Relaxed surfaces of ZnGa10O16 (R3m)

Miller indices refer to the conventional cell with roughly a = 5.9 Å, c = 28.0 Å. A slab's termination, or an adsorbate's site, needn't be the most stable one. Unless it was free, the lattice is the bulk crystal's, which may come from another functional.

A (0001) slab (20 Ga, 32 O and 2 Zn atoms), relaxed in r2SCAN with the first 26 atoms held:
54
Lattice="5.8842 0 0 -2.9421 5.0959 0 0 0 31.2345" pbc="T T F"
Zn 2.942 1.699 11.618
O 0 0 12.215
O -1.318 2.636 12.219
O 1.318 2.636 12.219
O 0 4.919 12.219
Ga 0 1.68 13.402
Ga -1.487 4.256 13.402
Ga 1.487 4.256 13.402
O 1.439 0.831 14.339
O 4.445 0.831 14.339
O 2.942 3.434 14.339
O 0 3.397 14.447
Ga 2.942 1.699 14.926
Ga 0 3.397 16.309
O 0 1.683 16.937
O 2.942 1.699 16.864
O -1.484 4.254 16.937
O 1.484 4.254 16.937
Ga 1.43 0.826 17.859
Ga 4.454 0.826 17.859
Ga 2.942 3.445 17.859
O 0 0 18.962
O 2.942 0.124 19.103
O 1.579 2.486 19.103
O 4.306 2.486 19.103
Ga 0 3.397 19.681
Ga 0 0 7.255
O 1.523 0.879 7.458
O 4.361 0.879 7.458
O 2.942 3.338 7.458
O 0 3.397 7.658
Ga 2.942 0.014 8.474
Ga 1.483 2.541 8.474
Ga 4.401 2.541 8.474
O 2.942 1.699 9.537
O 0 1.783 9.759
O -1.398 4.205 9.759
O 1.398 4.205 9.759
Ga 0 0 10.393
Ga 0 3.397 11.003
Ga 2.942 1.699 20.379
Zn 0 0 20.901
O 1.596 0.922 21.538
O 4.288 0.922 21.538
O 2.942 3.253 21.538
O 0 3.397 21.575
Ga 2.942 0.024 22.785
Ga 1.491 2.536 22.785
Ga 4.393 2.536 22.785
O 2.942 1.699 23.697
O 0 1.771 23.744
O -1.408 4.21 23.744
O 1.408 4.21 23.744
Ga 0 0 23.883

A (11-20) slab (40 Ga, 64 O and 4 Zn atoms), relaxed in r2SCAN:
108
Lattice="9.9377 0 0 -3.4841 9.5777 0 0 0 25.9237" pbc="T T F"
O 2.224 2.033 6.873
O 2.513 8.584 6.852
O -0.504 4.329 7.167
Ga 0.846 3.085 7.262
O 4.815 5.824 7.432
Ga 3.826 7.493 7.417
O -0.341 1.911 8.165
Ga 1.692 9.28 8.315
Ga 2.995 1.334 8.362
O 4.847 1.589 8.497
O 4.856 8.531 8.531
O -0.198 9.043 8.474
O 6.642 3.938 8.594
O 1.696 4.228 8.603
Ga 3.42 4.987 8.623
Ga -0.287 5.46 8.613
Ga 6.351 5.787 8.617
O -1.871 6.536 8.58
Ga 8.22 3.007 8.738
Zn 9.715 0.16 8.797
O 2.918 6.703 8.888
Ga 5.615 2.745 9.838
Ga -1.004 7.886 9.793
O -0.705 4.097 9.929
O 0.453 6.616 9.892
O 2.141 1.798 9.952
O 7.413 1.847 9.982
O 4.265 4.138 9.963
O 2.36 8.967 10.03
Ga 3.896 7.859 10.083
O -2.578 8.966 10.128
Ga 1.027 3.248 10.19
O 5.579 6.557 10.214
O 5.012 1.859 11.426
Ga 1.416 6.112 11.438
O -0.244 9.028 11.418
Ga 5.003 0.049 11.521
Ga 1.706 0.712 11.495
Ga 8.228 1.242 11.521
O 0.063 1.905 11.515
O 6.391 4.129 11.515
Zn -1.748 4.853 11.549
Ga 4.804 5.255 11.475
O -1.78 6.817 11.454
Ga 6.502 7.787 11.485
O 4.836 8.903 11.465
O 1.517 4.276 11.618
O 3.248 6.636 11.566
Ga 5.631 2.954 12.835
O -2.557 8.974 12.773
O 2.3 1.856 12.947
O 5.612 6.66 12.864
Ga -0.899 7.866 12.886
Ga 0.843 3.077 13.037
O 4.193 4.233 12.954
O 0.558 6.645 12.976
O 2.451 9.021 12.97
O 7.355 1.871 13.06
Ga 3.889 7.743 13.088
O -0.815 4.185 13.151
O -0.225 9.065 14.306
Zn -0.006 0.064 14.374
Ga 6.546 0.466 14.449
O 4.99 1.847 14.358
Ga 8.244 2.998 14.439
Ga 3.261 4.838 14.403
Ga -0.036 5.501 14.429
Ga 6.486 6.03 14.403
O -1.679 6.694 14.408
O 4.649 8.918 14.409
Ga 3.158 1.323 14.485
O -0.037 2.028 14.469
O 6.578 4.114 14.458
O 1.498 4.239 14.506
O 3.27 6.648 14.498
O 7.321 1.768 15.71
Ga -0.715 8.037 15.734
Ga 5.638 3.07 15.841
O -0.836 4.177 15.795
O 4.103 4.178 15.894
O 5.671 6.636 15.942
O 2.195 1.827 16.032
O 0.399 6.586 15.972
O -2.447 8.886 15.995
O 2.523 8.927 15.96
Ga 0.738 3.097 16.131
Ga 3.873 7.534 16.086
O 4.66 1.914 17.035
Zn 7.973 4.949 17.127
Ga 6.478 7.796 17.186
Ga 5.162 0.198 17.301
Ga 1.455 0.671 17.311
Ga 8.093 0.998 17.307
O -0.129 1.747 17.344
O 4.9 8.727 17.33
O -0.046 9.017 17.32
O 6.598 3.742 17.393
O 1.544 4.254 17.449
O 3.105 6.378 17.427
Ga 3.434 4.491 17.609
Ga 1.253 6.123 17.561
O -2.083 6.7 17.759
O 6.557 1.035 18.492
Ga 5.568 2.704 18.506
Ga -0.896 7.874 18.662
O -2.246 9.118 18.757
O 4.255 3.795 19.071
O 0.482 6.822 19.051

A (10-11) slab (30 Ga, 48 O and 3 Zn atoms), relaxed in r2SCAN with the first 27 atoms held:
81
Lattice="5.8842 0 0 -2.9421 9.4922 0 0 0 27.8002" pbc="T T F"
O 2.942 0.892 12.001
O -1.484 5.688 11.984
O 1.484 5.688 11.984
O 0 0.927 12.174
Ga 0 8.541 12.336
Ga 1.487 2.21 12.614
Ga 4.397 2.21 12.614
Ga 2.942 6.74 12.615
Ga 0 5.224 12.939
O 2.942 3.279 13.255
O 0 3.392 13.272
O -1.579 8.136 13.336
O 1.579 8.136 13.336
Ga 0 0.014 13.887
O 1.318 1.336 14.42
O 4.566 1.336 14.42
O 0 6.148 14.513
O 2.942 6.074 14.511
Ga 2.942 4.167 14.858
Ga 0 2.671 15.149
Ga -1.43 7.209 15.192
Ga 1.43 7.209 15.192
Zn 2.942 0.913 15.45
O 2.942 8.559 15.659
O 1.439 3.745 15.817
O 4.445 3.745 15.817
O 0 8.442 15.807
O 1.519 4.833 6.785
O 4.365 4.833 6.785
O 0 0.073 7.061
O 2.942 0.18 7.145
Ga 0 5.309 7.501
Ga 1.456 1.219 7.717
Ga 4.428 1.219 7.717
Ga 2.942 4.393 7.781
Ga 2.942 7.893 7.77
O 0 2.418 8.121
O 2.942 2.515 8.206
O -1.353 7.262 8.339
O 1.353 7.262 8.339
Ga 0 8.56 8.842
O 2.942 5.25 9.438
O 1.614 0.408 9.456
O 4.27 0.408 9.456
O 0 5.107 9.458
Ga 0 3.226 9.835
Ga 2.942 1.767 10.156
Ga -1.505 6.266 10.172
Ga 1.505 6.266 10.172
Zn 2.942 9.455 10.532
O 0 7.627 10.632
O 1.498 2.824 10.777
O 4.386 2.824 10.777
O 2.942 7.514 10.765
O 0 1.817 16.988
O -1.47 6.592 16.982
O 1.47 6.592 16.982
O 2.942 1.85 17.207
Ga 2.942 9.48 17.306
Ga 0 7.607 17.645
Ga 1.457 3.137 17.671
Ga 4.427 3.137 17.671
Ga 2.942 6.146 17.978
O 0 4.176 18.281
O 2.942 4.319 18.273
O -1.381 9.058 18.259
O 1.381 9.058 18.259
Ga 2.942 0.956 18.972
O 1.634 2.253 19.486
O 4.251 2.253 19.486
O 0 6.951 19.516
O 2.942 7.048 19.586
Ga 0 5.005 19.987
Ga -1.519 8.242 20.07
Ga 1.519 8.242 20.07
Ga 2.942 3.876 20.239
Zn 0 1.633 20.255
O 0 9.281 20.544
O 2.942 9.278 20.788
O 1.486 4.661 20.906
O 4.398 4.661 20.906

A (1 0 -1 10) slab (50 Ga, 80 O and 5 Zn atoms), relaxed in r2SCAN with the first 55 atoms held:
135
Lattice="5.8842 0 0 0 19.3842 0 0 0 27.4842" pbc="T T F"
Ga 0 1.477 11.323
O 1.458 0.323 11.741
O 4.426 0.323 11.741
O 1.624 9.921 11.744
O 4.26 9.921 11.744
O 0 4.986 11.832
O 0 14.794 11.88
O 2.942 5.027 12.015
O 2.942 14.709 11.957
Ga 0 6.862 12.204
Ga 2.942 16.513 12.279
Ga 2.942 8.674 12.433
Ga 1.487 13.537 12.382
Ga 4.397 13.537 12.382
Ga 1.512 3.772 12.585
Ga 4.372 3.772 12.585
Ga 2.942 0.772 12.704
Zn 0 10.454 12.723
O 0 2.528 13.035
O 2.942 2.576 12.979
O 2.942 12.23 13.018
O 1.579 7.382 13.149
O 4.306 7.382 13.149
O 0 12.386 13.1
O 1.439 16.99 13.211
O 4.445 16.99 13.211
Ga 0 15.795 13.624
Ga 2.942 5.942 13.778
O 1.484 4.789 14.196
O 4.4 4.789 14.196
O 1.318 14.387 14.199
O 4.566 14.387 14.199
O 2.942 9.452 14.287
O 2.942 19.259 14.335
O 0 19.175 14.412
O 0 9.493 14.47
Ga 0 1.594 14.734
Ga 2.942 11.327 14.659
Ga 1.455 18.003 14.838
Ga 4.429 18.003 14.838
Ga 0 13.14 14.889
Ga 1.43 8.238 15.04
Ga 4.454 8.238 15.04
Ga 0 5.237 15.159
Zn 2.942 14.919 15.178
O 0 7.042 15.434
O 2.942 6.993 15.49
O 0 16.695 15.473
O 1.363 11.848 15.604
O 4.521 11.848 15.604
O 2.942 16.852 15.555
O 1.503 2.072 15.666
O 4.381 2.072 15.666
Ga 2.942 0.876 16.079
Ga 0 10.408 16.233
O 2.942 5.58 6.914
O 0 5.655 7.014
Ga 1.456 4.503 7.646
Ga 4.428 4.503 7.646
Ga 2.942 7.229 7.65
O 2.942 3.316 8.1
O 0 3.379 8.178
O 1.431 8.009 8.205
O 4.453 8.009 8.205
Ga 0 6.778 8.602
O 1.37 15.023 9.134
O 4.514 15.023 9.134
O 1.34 5.459 9.345
O 4.544 5.459 9.345
O 2.942 0.384 9.386
O 0 10.218 9.395
O 2.942 10.245 9.454
O 0 0.548 9.597
Ga 2.942 2.297 9.664
Ga 2.942 15.476 9.65
Ga 1.496 9.052 9.86
Ga 4.388 9.052 9.86
Ga 0 4.126 9.984
Ga 0 11.855 10.089
Ga 0 15.645 10.094
Ga 1.432 18.792 10.107
Ga 4.452 18.792 10.107
O 0 17.485 10.167
Zn 2.942 5.949 10.349
O 0 7.782 10.523
O 2.942 17.28 10.514
O 2.942 7.876 10.642
O 1.385 2.899 10.69
O 4.499 2.899 10.69
O 1.524 12.543 10.735
O 4.36 12.543 10.735
Ga 2.942 11.258 11.062
O 1.442 9.201 16.699
O 4.442 9.201 16.699
O 1.612 18.82 16.652
O 4.272 18.82 16.652
O 0 4.322 16.772
O 0 13.938 16.755
O 2.942 4.256 16.965
O 2.942 13.888 17.018
Ga 0 15.793 17.054
Ga 2.942 6.115 17.217
Ga 1.476 3.039 17.334
Ga 4.409 3.039 17.334
Ga 2.942 17.63 17.338
Ga 2.942 9.812 17.436
Ga 1.472 12.666 17.562
Ga 4.412 12.666 17.562
Zn 0 19.355 17.701
O 0 11.504 17.823
O 2.942 1.774 17.872
O 0 1.884 17.953
O 1.559 16.236 18.015
O 4.325 16.236 18.015
O 2.942 11.471 18.055
O 1.543 6.368 18.364
O 4.341 6.368 18.364
Ga 0 5.321 18.49
Ga 2.942 14.88 18.774
O 1.242 3.868 19.195
O 4.643 3.868 19.195
O 1.499 13.67 19.246
O 4.386 13.67 19.246
O 2.942 18.395 19.214
Zn 2.942 4.706 19.343
O 0 18.265 19.348
Ga 2.942 1.061 19.681
Ga 1.449 17.198 19.776
Ga 4.435 17.198 19.776
Ga 0 2.278 19.853
Ga 0 14.381 19.901
O 2.942 16.091 20.294
O 1.41 1.339 20.506
O 4.474 1.339 20.506
O 0 16.039 20.553
